Monoclinic LuBiSi2O7 from first principles

This crystal was derived from Bi2Si2O7 (C2/m; itself a constructed crystal) by replacing 50% of the Bi by Sb in an ordered pattern, then replacing Sb by Lu.

How was it computed?
The geometry is from r2SCAN (VASP, 520 eV cutoff) under symmetry constraints. Values from the hybrid HSE06 (VASP) and PBEsol (GPAW) follow a separate relaxation.

Computing times, on virtual CPUs of a shared Intel Xeon server
Method | k-points | One run
r2SCAN (VASP) | 5×5×5 | not given
PBEsol (GPAW) | 5×5×5 | 4.6 min on 2 CPUs
rSCAN (GPAW) | 5×5×5 | 7 min on 8 CPUs
HSE06 (VASP) | 3×3×3 | not given
B3PW91 (VASP) | 3×3×3 | not given
One run is the wall time to compute the 11-atom cell from scratch, at fixed geometry with those k-points, plus any analysis of its bands, orbitals and charges, which differs between methods. Semilocal runs correct the energies, forces and stresses of HSE06 (VASP) for a coarse k-mesh, and a single run's time leaves them out.

Spin-orbit coupling is left out of the properties listed below, though the crystal holds Bi. Optical values are for the mean permittivity over polarisations, from direct transitions, broadened by 0.1 eV or more, and lack excitons, local fields and phonons. They have a k-mesh of their own (8×8×8), which can leave them a few per cent off. The onset of absorption is not the band gap. In tests on known crystals, it was typically 23% too low in PBEsol and 8% too low in r2SCAN. In tests on transparent crystals, the index at 589 nm was typically 11% too high in PBEsol and 6% too high in r2SCAN. The HSE06 k-mesh is coarse, which can put its gap about 0.1 eV off.

Where are the atoms?
Monoclinic, C2 (No. 5), with a = 6.963 Å, b = 9.000 Å, c = 4.710 Å, β = 100.7°
O 2b (0, 0.975, 1/2), 4c (0.126, 0.505, 0.275), 4c (0.219, 0.150, 0.228), 4c (0.235, 0.353, 0.759)
Si 4c (0.283, 0.499, 0.580)
Lu 2a (0, 0.309, 0)
Bi 2a (0, 0.699, 0)

Lu has 6 O at 2.20 to 2.27 Å; Si has 4 O at 1.62 to 1.64 Å; Bi has 6 O at 2.25 to 2.44 Å.

What is known of its stability?
At 0 K, the machine-learned potential MACE-MPA-0 finds no imaginary vibration in a supercell of 22 atoms.

What does the calculation predict?
Band gap (eV): r2SCAN gives 3.89, HSE06 gives 4.82, PBEsol gives 3.46
Formation energy (eV/atom): r2SCAN gives −2.905, HSE06 gives −2.783, PBEsol gives −2.667
Volume per atom (Å³): r2SCAN gives 13.18, HSE06 gives 13.23, PBEsol gives 13.20
Onset of strong absorption (10 per μm), in eV: r2SCAN gives 4.97, PBEsol gives 4.42
Reflectance at 589 nm (%): r2SCAN gives 10.3, PBEsol gives 12.2
Refractive index at 589 nm: r2SCAN gives 1.95, PBEsol gives 2.08

In r2SCAN the gap is indirect; the valence edge is mainly O p; the conduction edge is mainly Bi p and O p.